Relaxed crystal structures

TlICl4 (Fddd), relaxed in r2SCAN:
{"group": "Fddd", "origin": 2, "cell": {"a": 9.05, "b": 12.696, "c": 13.832}, "sites": [["Tl", "8a", 0.125, 0.125, 0.125], ["I", "8b", 0.125, 0.125, 0.625], ["Cl", "32h", 0.0714, 0.362, 0.0046]]}

TlICl4 (I4/mcm), relaxed in r2SCAN:
{"group": "I4/mcm", "cell": {"a": 7.615, "c": 13.704}, "sites": [["Tl", "4a", 0, 0, 0.25], ["I", "4d", 0, 0.5, 0], ["Cl", "16l", 0.1668, 0.6668, 0.1296]]}
